Relaxed structures from a DFT study of an adatom of Br on free-standing monolayer 2H-WSe2

They can include metastable forms and reference structures, such as a clean host or a free molecule. Learned potentials proposed many of the starting structures, and made any amorphous part.

A slab (BrSe72W36, net moment 1 μB), relaxed in r2SCAN+rVV10:
109
Lattice="19.7951 0 0 -9.8975 17.143 0 0 0 19" pbc="T T F"
Se -0.001 1.91 6.499
Se 3.302 1.91 6.499
Se 6.599 1.905 6.506
Se 9.899 1.905 6.506
Se 13.197 1.905 6.506
Se 16.497 1.905 6.506
Se -1.65 4.764 6.505
Se 1.65 4.762 6.507
Se 4.95 4.764 6.505
Se 8.249 4.762 6.506
Se 11.548 4.762 6.506
Se 14.847 4.762 6.506
Se -3.298 7.62 6.506
Se 0.001 7.62 6.506
Se 3.299 7.619 6.506
Se 6.598 7.619 6.506
Se 9.898 7.618 6.506
Se 13.197 7.619 6.506
Se -4.947 10.475 6.505
Se -1.649 10.476 6.506
Se 1.65 10.476 6.507
Se 4.948 10.476 6.506
Se 8.246 10.474 6.505
Se 11.547 10.476 6.506
Se -6.594 13.329 6.499
Se -3.298 13.333 6.507
Se 0.001 13.333 6.506
Se 3.299 13.333 6.506
Se 6.598 13.332 6.507
Se 9.894 13.329 6.499
Se -8.247 16.19 6.503
Se -4.943 16.189 6.499
Se -1.647 16.19 6.505
Se 1.65 16.19 6.506
Se 4.947 16.19 6.505
Se 8.243 16.189 6.499
W 3.315 0.008 8.164
W 9.898 0 8.171
W 13.197 0 8.171
W 19.781 0.008 8.163
W -1.647 2.86 8.169
W 1.651 2.855 8.169
W 4.948 2.86 8.169
W 8.249 2.857 8.171
W 11.548 2.857 8.171
W 14.847 2.857 8.171
W -3.299 5.714 8.171
W 0 5.715 8.171
W 3.301 5.715 8.171
W 6.599 5.714 8.171
W 9.898 5.714 8.171
W 13.198 5.714 8.171
W -4.948 8.571 8.171
W -1.649 8.572 8.171
W 1.65 8.571 8.172
W 4.949 8.571 8.171
W 8.248 8.571 8.171
W 11.548 8.571 8.171
W -6.595 11.428 8.17
W -3.299 11.428 8.171
W 0 11.429 8.172
W 3.3 11.429 8.172
W 6.598 11.427 8.171
W 9.894 11.428 8.17
W -4.951 14.287 8.169
W -1.648 14.286 8.171
W 1.65 14.285 8.172
W 4.948 14.286 8.171
W 8.25 14.286 8.169
W 11.547 14.268 8.164
W -3.297 17.14 8.169
W 6.597 17.14 8.169
Se -0.001 1.908 9.837
Se 3.302 1.908 9.837
Se 6.599 1.904 9.834
Se 9.898 1.905 9.836
Se 13.198 1.905 9.836
Se 16.497 1.904 9.834
Se -1.649 4.763 9.836
Se 1.65 4.761 9.835
Se 4.95 4.763 9.836
Se 8.249 4.761 9.836
Se 11.548 4.762 9.836
Se 14.847 4.762 9.836
Se -3.299 7.619 9.836
Se 0 7.619 9.837
Se 3.299 7.619 9.837
Se 6.599 7.618 9.836
Se 9.898 7.619 9.836
Se 13.197 7.619 9.836
Se -4.948 10.475 9.836
Se -1.649 10.477 9.837
Se 1.65 10.476 9.837
Se 4.949 10.476 9.837
Se 8.247 10.475 9.836
Se 11.547 10.477 9.834
Se -6.596 13.33 9.837
Se -3.3 13.334 9.835
Se 0 13.334 9.837
Se 3.3 13.333 9.837
Se 6.599 13.333 9.835
Se 9.895 13.329 9.837
Se -8.247 16.19 9.77
Se -4.944 16.19 9.837
Se -1.648 16.19 9.836
Se 1.65 16.191 9.836
Se 4.948 16.19 9.836
Se 8.244 16.19 9.837
Br -8.25 16.205 12.501

A slab (BrSe72W36, net moment 1 μB), relaxed in rev-vdW-DF2:
109
Lattice="19.8263 0 0 -9.9132 17.1701 0 0 0 19" pbc="T T F"
Se -0.004 1.913 6.492
Se 3.303 1.911 6.495
Se 6.605 1.909 6.496
Se 9.911 1.909 6.494
Se 13.215 1.909 6.494
Se 16.519 1.909 6.496
Se -1.655 4.773 6.495
Se 1.651 4.77 6.499
Se 4.954 4.772 6.496
Se 8.258 4.771 6.495
Se 11.563 4.771 6.495
Se 14.867 4.771 6.494
Se -3.306 7.633 6.495
Se -0.001 7.633 6.496
Se 3.303 7.633 6.497
Se 6.606 7.632 6.497
Se 9.91 7.633 6.495
Se 13.215 7.633 6.494
Se -4.956 10.493 6.493
Se -1.653 10.494 6.496
Se 1.651 10.494 6.497
Se 4.955 10.494 6.497
Se 8.258 10.494 6.497
Se 11.562 10.495 6.496
Se -6.607 13.354 6.49
Se -3.306 13.356 6.497
Se -0.001 13.355 6.496
Se 3.303 13.355 6.496
Se 6.607 13.356 6.499
Se 9.91 13.355 6.496
Se -8.263 16.217 6.496
Se -4.955 16.215 6.49
Se -1.652 16.216 6.493
Se 1.65 16.217 6.495
Se 4.952 16.217 6.495
Se 8.254 16.216 6.492
W 3.316 0.002 8.177
W 9.911 0.001 8.175
W 13.214 0.002 8.176
W 16.517 0 8.177
W 19.809 0.01 8.173
W -1.655 2.866 8.177
W 1.65 2.861 8.179
W 4.953 2.865 8.178
W 8.258 2.863 8.176
W 11.563 2.863 8.176
W 14.867 2.863 8.176
W -0.003 5.725 8.178
W 3.303 5.725 8.178
W 6.607 5.724 8.178
W 9.911 5.725 8.176
W 13.215 5.725 8.176
W 16.519 5.725 8.176
W -4.959 8.586 8.175
W -1.654 8.586 8.177
W 1.65 8.586 8.178
W 4.954 8.586 8.178
W 8.259 8.586 8.178
W 11.563 8.586 8.176
W -6.607 11.446 8.174
W -3.306 11.447 8.176
W -0.002 11.448 8.177
W 3.303 11.448 8.178
W 6.607 11.447 8.178
W 9.908 11.448 8.178
W -4.96 14.31 8.177
W -1.653 14.31 8.177
W 1.65 14.309 8.177
W 4.954 14.31 8.178
W 8.261 14.311 8.179
W 11.569 14.298 8.177
W -3.303 17.168 8.174
Se -8.257 16.214 9.808
Se -0.006 1.916 9.861
Se 3.304 1.911 9.862
Se 6.607 1.907 9.857
Se 9.911 1.909 9.857
Se 13.215 1.91 9.857
Se 16.518 1.91 9.857
Se -1.656 4.773 9.859
Se 1.65 4.771 9.859
Se 4.955 4.772 9.86
Se 8.259 4.77 9.858
Se 11.563 4.771 9.857
Se 14.867 4.771 9.857
Se -3.307 7.633 9.857
Se -0.002 7.633 9.859
Se 3.302 7.633 9.86
Se 6.607 7.632 9.859
Se 9.912 7.632 9.858
Se 13.215 7.633 9.857
Se -4.957 10.493 9.858
Se -1.654 10.494 9.858
Se 1.65 10.494 9.859
Se 4.954 10.494 9.86
Se 8.258 10.493 9.86
Se 11.565 10.495 9.857
Se -6.607 13.349 9.861
Se -3.307 13.356 9.858
Se -0.002 13.356 9.859
Se 3.302 13.356 9.859
Se 6.606 13.356 9.859
Se 9.91 13.353 9.862
Se -4.951 16.217 9.861
Se -1.653 16.217 9.858
Se 1.649 16.218 9.857
Se 4.951 16.218 9.859
Se 8.251 16.217 9.861
Br -7.696 15.882 12.51

A slab (BrSe72W36, charge -1), relaxed in rev-vdW-DF2:
109
Lattice="19.8263 0 0 -9.9132 17.1701 0 0 0 19" pbc="T T F"
Se 0 1.898 6.492
Se 3.3 1.908 6.482
Se 6.607 1.906 6.484
Se 9.913 1.906 6.485
Se 13.22 1.907 6.484
Se 16.527 1.908 6.483
Se -1.65 4.767 6.489
Se 1.649 4.767 6.489
Se 4.954 4.77 6.485
Se 8.26 4.77 6.485
Se 11.567 4.77 6.485
Se 14.872 4.77 6.486
Se -3.303 7.632 6.489
Se 0 7.631 6.49
Se 3.302 7.632 6.489
Se 6.606 7.633 6.485
Se 9.913 7.633 6.484
Se 13.22 7.633 6.486
Se -4.957 10.496 6.49
Se -1.652 10.493 6.491
Se 1.652 10.493 6.49
Se 4.957 10.497 6.489
Se 8.258 10.496 6.482
Se 11.568 10.496 6.483
Se -6.617 13.359 6.493
Se -3.308 13.354 6.489
Se 0 13.353 6.489
Se 3.308 13.354 6.489
Se 6.617 13.359 6.493
Se 9.913 13.364 6.484
Se -8.269 16.211 6.484
Se -4.959 16.212 6.483
Se -1.653 16.213 6.486
Se 1.653 16.214 6.486
Se 4.959 16.212 6.483
Se 8.269 16.211 6.484
W 13.22 -0.002 8.164
W -1.651 2.859 8.169
W 1.652 2.858 8.169
W 4.954 2.86 8.163
W 8.26 2.861 8.164
W 11.567 2.861 8.164
W 14.873 2.861 8.164
W -3.303 5.723 8.168
W 0 5.723 8.17
W 3.302 5.723 8.168
W 6.607 5.724 8.165
W 9.913 5.724 8.164
W 13.219 5.724 8.165
W -4.956 8.587 8.168
W -1.652 8.586 8.171
W 1.651 8.586 8.17
W 4.956 8.587 8.168
W 8.26 8.587 8.163
W 11.566 8.587 8.163
W -6.611 11.449 8.169
W -3.305 11.447 8.171
W 0 11.447 8.171
W 3.304 11.447 8.171
W 6.611 11.449 8.169
W 9.913 11.454 8.155
W -4.96 14.308 8.169
W -1.653 14.307 8.169
W 1.654 14.307 8.169
W 4.96 14.309 8.169
W 8.272 14.314 8.179
W 11.554 14.314 8.18
W -6.616 17.167 8.156
W -3.306 17.168 8.164
W 0 17.168 8.166
W 6.616 17.166 8.156
W 9.913 17.157 8.179
Se 3.302 1.899 9.845
Se 6.606 1.906 9.843
Se 9.913 1.908 9.845
Se 13.221 1.906 9.844
Se 16.525 1.899 9.845
Se -1.652 4.765 9.85
Se 1.651 4.765 9.849
Se 4.955 4.767 9.846
Se 8.261 4.769 9.844
Se 11.565 4.769 9.844
Se 14.871 4.767 9.846
Se -3.306 7.631 9.849
Se 3.305 7.63 9.849
Se 6.61 7.633 9.846
Se 9.913 7.634 9.843
Se 13.215 7.633 9.846
Se -4.96 10.495 9.85
Se 4.96 10.495 9.85
Se 8.267 10.499 9.845
Se 11.558 10.499 9.845
Se 0 13.356 9.85
Se -4.966 16.218 9.845
Se -1.655 16.217 9.847
Se 1.656 16.217 9.847
Se 4.966 16.219 9.845
Se 0 1.899 9.855
Se 0 7.63 9.851
Se -1.653 10.493 9.852
Se 1.653 10.493 9.852
Se -6.616 13.358 9.856
Se -3.308 13.356 9.85
Se 3.308 13.356 9.85
Se 6.616 13.359 9.856
Se 9.913 13.358 9.873
Se -8.264 16.214 9.872
Se 8.265 16.214 9.872
Br 9.91 15.264 12.518
